Relaxed structures: Fm-3m RbF(100) on P212121 BaSiO3(001)

8 cells of RbF(100) on 5 of BaSiO3(001), with [001] along [010]; the film is strained by +2.2% and −0.2% in the plane and −0.1% along its normal. The learned potential PET-MAD placed the film on the substrate, for up to three pairs of terminations. DFT then relaxed up to 6 Å on each side of the interface, with the rest of the substrate held and the rest of the film rigid, and the same atoms of each slab alone.

The interface (30 Ba, 56 F, 90 O, 56 Rb and 30 Si atoms), relaxed in r2SCAN+rVV10:
262
Lattice="0 5.5765 0 -22.8471 0 0 0 0 50.4" pbc="T T F"
O -19.374 2.272 7.385
O -14.805 2.272 7.385
O -10.235 2.272 7.385
O -5.666 2.272 7.385
O -1.097 2.272 7.385
Ba -21.589 3.793 7.675
Ba -17.02 3.793 7.675
Ba -12.45 3.793 7.675
Ba -7.881 3.793 7.675
Ba -3.311 3.793 7.675
O -19.38 5.154 8.172
O -14.811 5.154 8.172
O -10.241 5.154 8.172
O -5.672 5.154 8.172
O -1.102 5.154 8.172
Si -19.076 1.128 8.441
Si -14.507 1.128 8.441
Si -9.937 1.128 8.441
Si -5.368 1.128 8.441
Si -0.798 1.128 8.441
O -22.007 1.173 8.822
O -17.437 1.173 8.822
O -12.868 1.173 8.822
O -8.299 1.173 8.822
O -3.729 1.173 8.822
O -19.721 1.515 9.951
O -15.151 1.515 9.951
O -10.582 1.515 9.951
O -6.013 1.515 9.951
O -1.443 1.515 9.951
Si -21.345 1.656 10.27
Si -16.775 1.656 10.27
Si -12.206 1.656 10.27
Si -7.636 1.656 10.27
Si -3.067 1.656 10.27
O -21.642 3.227 10.459
O -17.072 3.227 10.459
O -12.503 3.227 10.459
O -7.934 3.227 10.459
O -3.364 3.227 10.459
Ba -19.302 4.535 11.125
Ba -14.733 4.535 11.125
Ba -10.164 4.535 11.125
Ba -5.594 4.535 11.125
Ba -1.025 4.535 11.125
O -21.688 0.664 11.474
O -17.119 0.664 11.474
O -12.549 0.664 11.474
O -7.98 0.664 11.474
O -3.41 0.664 11.474
O -19.436 3.43 13.509
O -14.866 3.43 13.509
O -10.297 3.43 13.509
O -5.727 3.43 13.509
O -1.158 3.43 13.509
Ba -21.793 1.756 13.832
Ba -17.224 1.756 13.832
Ba -12.654 1.756 13.832
Ba -8.085 1.756 13.832
Ba -3.515 1.756 13.832
O -19.449 0.448 14.419
O -14.879 0.448 14.419
O -10.31 0.448 14.419
O -5.74 0.448 14.419
O -1.171 0.448 14.419
Si -19.749 4.471 14.682
Si -15.179 4.471 14.682
Si -10.61 4.471 14.682
Si -6.04 4.471 14.682
Si -1.471 4.471 14.682
O -21.371 4.358 15.051
O -16.802 4.358 15.051
O -12.232 4.358 15.051
O -7.663 4.358 15.051
O -3.093 4.358 15.051
O -19.086 4.007 16.14
O -14.517 4.007 16.14
O -9.948 4.007 16.14
O -5.378 4.007 16.14
O -0.809 4.007 16.14
Si -22.034 3.893 16.509
Si -17.464 3.893 16.509
Si -12.895 3.893 16.509
Si -8.325 3.893 16.509
Si -3.756 3.893 16.509
O -21.733 2.341 16.772
O -17.164 2.341 16.772
O -12.595 2.341 16.772
O -8.025 2.341 16.772
O -3.456 2.341 16.772
Ba -19.508 1.032 17.36
Ba -14.939 1.032 17.36
Ba -10.37 1.032 17.36
Ba -5.8 1.032 17.36
Ba -1.231 1.032 17.36
O -21.72 4.935 17.683
O -17.151 4.935 17.683
O -12.582 4.935 17.683
O -8.012 4.935 17.683
O -3.443 4.935 17.683
O -5.717 2.098 19.68
O -19.386 2.187 19.698
O -14.785 2.196 19.727
O -10.245 2.11 19.758
O -1.087 2.237 19.787
Ba -21.627 3.823 20.034
Ba -7.893 3.785 20.035
Ba -3.262 3.809 20.017
Ba -12.454 3.842 20.072
Ba -17.03 3.86 20.054
O -1.078 5.171 20.23
O -10.217 5.111 20.747
O -5.695 5.104 20.715
O -19.349 5.181 20.652
O -14.792 5.195 20.675
Si -0.777 1.047 20.812
Si -5.368 1.092 20.872
Si -19.068 1.167 20.886
Si -14.485 1.175 20.92
Si -9.922 1.099 20.954
O -22.014 1.118 21.23
O -3.735 1.202 21.155
O -17.448 1.314 21.24
O -8.295 1.209 21.288
O -12.865 1.28 21.296
O -1.464 1.222 22.321
O -19.759 1.624 22.339
O -5.989 1.672 22.303
O -15.17 1.647 22.371
O -10.575 1.572 22.417
Si -3.069 1.498 22.66
Si -21.41 1.655 22.695
Si -16.814 1.72 22.74
Si -7.596 1.617 22.751
Si -12.21 1.716 22.782
O -21.748 3.213 22.872
O -3.213 3.072 22.971
O -17.114 3.272 22.999
O -12.484 3.284 22.988
O -7.987 3.136 23.093
Ba -5.518 4.257 23.42
Ba -19.392 4.592 23.423
Ba -14.742 4.614 23.465
Ba -10.093 4.574 23.567
O -3.543 0.466 23.769
O -17.129 0.595 23.814
Ba -1.067 4.419 23.826
O -7.787 0.502 23.863
O -21.649 0.61 23.871
O -12.564 0.655 23.91
Rb -19.755 2.15 26.028
F -5.769 3.071 25.953
Rb -14.276 2.129 26.061
Rb -2.92 2.246 26.09
Rb -8.798 2.34 26.053
F -0.123 2.885 26.095
F -19.752 4.886 26.086
F -14.458 4.871 26.097
F -9.13 5.062 26.242
F -2.152 5.079 26.233
Rb -6.304 0.168 26.329
F -11.463 2.635 26.369
Rb -17.096 5.195 26.402
Rb -22.387 0.063 26.517
F -17.057 2.44 26.509
Rb -11.808 5.358 26.472
F -14.274 2.249 28.949
F -20.086 2.253 28.852
F -8.537 2.336 28.91
F -2.95 2.381 28.948
Rb -0.092 2.54 28.945
Rb -2.835 5.177 28.912
Rb -11.454 2.42 29.05
Rb -5.738 2.577 28.993
Rb -14.378 5.048 29.024
Rb -19.958 5.056 29.03
Rb -8.729 5.136 29.015
F -5.808 5.354 28.96
Rb -17.155 2.348 29.097
F -17.178 5.143 29.133
F -11.543 5.206 29.14
F -22.81 5.301 29.135
Rb -20.038 2.391 31.806
F -17.182 2.391 31.806
Rb -14.326 2.391 31.806
F -11.471 2.391 31.806
Rb -8.615 2.391 31.806
F -5.759 2.391 31.806
Rb -2.903 2.391 31.806
F -0.047 2.391 31.806
F -20.038 5.179 31.806
Rb -17.182 5.179 31.806
F -14.326 5.179 31.806
Rb -11.471 5.179 31.806
F -8.615 5.179 31.806
Rb -5.759 5.179 31.806
F -2.903 5.179 31.806
Rb -0.047 5.179 31.806
F -20.038 2.391 34.596
Rb -17.182 2.391 34.596
F -14.326 2.391 34.596
Rb -11.471 2.391 34.596
F -8.615 2.391 34.596
Rb -5.759 2.391 34.596
F -2.903 2.391 34.596
Rb -0.047 2.391 34.596
Rb -20.038 5.179 34.596
F -17.182 5.179 34.596
Rb -14.326 5.179 34.596
F -11.471 5.179 34.596
Rb -8.615 5.179 34.596
F -5.759 5.179 34.596
Rb -2.903 5.179 34.596
F -0.047 5.179 34.596
Rb -20.038 2.391 37.386
F -17.182 2.391 37.386
Rb -14.326 2.391 37.386
F -11.471 2.391 37.386
Rb -8.615 2.391 37.386
F -5.759 2.391 37.386
Rb -2.903 2.391 37.386
F -0.047 2.391 37.386
F -20.038 5.179 37.386
Rb -17.182 5.179 37.386
F -14.326 5.179 37.386
Rb -11.471 5.179 37.386
F -8.615 5.179 37.386
Rb -5.759 5.179 37.386
F -2.903 5.179 37.386
Rb -0.047 5.179 37.386
F -20.042 2.394 40.203
Rb -17.172 2.399 40.174
F -14.33 2.394 40.203
Rb -11.46 2.399 40.174
F -8.619 2.394 40.203
Rb -5.749 2.399 40.174
F -2.907 2.394 40.203
Rb -0.037 2.399 40.174
Rb -20.028 5.187 40.174
F -17.186 5.182 40.203
Rb -14.316 5.187 40.174
F -11.475 5.182 40.203
Rb -8.604 5.187 40.174
F -5.763 5.182 40.203
Rb -2.893 5.187 40.174
F -0.051 5.182 40.203
F -17.184 2.389 42.918
F -11.472 2.389 42.918
F -5.761 2.389 42.918
F -0.049 2.389 42.918
F -20.04 5.177 42.918
F -14.328 5.177 42.918
F -8.616 5.177 42.918
F -2.905 5.177 42.918
Rb -20.039 2.391 42.969
Rb -14.327 2.391 42.969
Rb -8.615 2.391 42.969
Rb -2.904 2.391 42.969
Rb -17.183 5.179 42.969
Rb -11.471 5.179 42.969
Rb -5.759 5.179 42.969
Rb -0.048 5.179 42.969

The strained slab of Fm-3m RbF(100) alone (56 F and 56 Rb atoms), relaxed in r2SCAN+rVV10:
112
Lattice="0 5.5765 0 -22.8471 0 0 0 0 30.24" pbc="T T F"
Rb -20.03 2.374 6.745
Rb -14.318 2.374 6.745
Rb -8.606 2.374 6.745
Rb -2.894 2.374 6.745
Rb -17.174 5.162 6.745
Rb -11.462 5.162 6.745
Rb -5.75 5.162 6.745
Rb -0.038 5.162 6.745
F -17.175 2.374 6.798
F -11.463 2.374 6.798
F -5.751 2.374 6.798
F -0.039 2.374 6.798
F -20.031 5.162 6.798
F -14.319 5.162 6.798
F -8.607 5.162 6.798
F -2.895 5.162 6.798
F -20.031 2.375 9.517
Rb -17.173 2.374 9.547
F -14.319 2.375 9.517
Rb -11.461 2.374 9.547
F -8.607 2.375 9.517
Rb -5.749 2.374 9.547
F -2.896 2.375 9.517
Rb -0.038 2.374 9.547
Rb -20.029 5.162 9.547
F -17.175 5.163 9.517
Rb -14.317 5.162 9.547
F -11.463 5.163 9.517
Rb -8.605 5.162 9.547
F -5.752 5.163 9.517
Rb -2.893 5.162 9.547
F -0.04 5.163 9.517
Rb -20.028 2.373 12.332
F -17.172 2.373 12.332
Rb -14.316 2.373 12.332
F -11.46 2.373 12.332
Rb -8.605 2.373 12.332
F -5.749 2.373 12.332
Rb -2.893 2.373 12.332
F -0.037 2.373 12.332
F -20.028 5.162 12.332
Rb -17.172 5.162 12.332
F -14.316 5.162 12.332
Rb -11.46 5.162 12.332
F -8.605 5.162 12.332
Rb -5.749 5.162 12.332
F -2.893 5.162 12.332
Rb -0.037 5.162 12.332
F -20.028 2.373 15.122
Rb -17.172 2.373 15.122
F -14.316 2.373 15.122
Rb -11.46 2.373 15.122
F -8.605 2.373 15.122
Rb -5.749 2.373 15.122
F -2.893 2.373 15.122
Rb -0.037 2.373 15.122
Rb -20.028 5.162 15.122
F -17.172 5.162 15.122
Rb -14.316 5.162 15.122
F -11.46 5.162 15.122
Rb -8.605 5.162 15.122
F -5.749 5.162 15.122
Rb -2.893 5.162 15.122
F -0.037 5.162 15.122
Rb -20.028 2.373 17.912
F -17.172 2.373 17.912
Rb -14.316 2.373 17.912
F -11.46 2.373 17.912
Rb -8.605 2.373 17.912
F -5.749 2.373 17.912
Rb -2.893 2.373 17.912
F -0.037 2.373 17.912
F -20.028 5.162 17.912
Rb -17.172 5.162 17.912
F -14.316 5.162 17.912
Rb -11.46 5.162 17.912
F -8.605 5.162 17.912
Rb -5.749 5.162 17.912
F -2.893 5.162 17.912
Rb -0.037 5.162 17.912
F -20.032 2.377 20.729
Rb -17.162 2.382 20.699
F -14.32 2.377 20.729
Rb -11.45 2.382 20.699
F -8.609 2.377 20.729
Rb -5.739 2.382 20.699
F -2.897 2.377 20.729
Rb -0.027 2.382 20.699
Rb -20.018 5.17 20.699
F -17.176 5.165 20.729
Rb -14.306 5.17 20.699
F -11.464 5.165 20.729
Rb -8.594 5.17 20.699
F -5.753 5.165 20.729
Rb -2.883 5.17 20.699
F -0.041 5.165 20.729
F -17.174 2.372 23.444
F -11.462 2.372 23.444
F -5.75 2.372 23.444
F -0.039 2.372 23.444
F -20.03 5.16 23.444
F -14.318 5.16 23.444
F -8.606 5.16 23.444
F -2.895 5.16 23.444
Rb -20.029 2.373 23.495
Rb -14.317 2.373 23.495
Rb -8.605 2.373 23.495
Rb -2.893 2.373 23.495
Rb -17.173 5.162 23.495
Rb -11.461 5.162 23.495
Rb -5.749 5.162 23.495
Rb -0.038 5.162 23.495
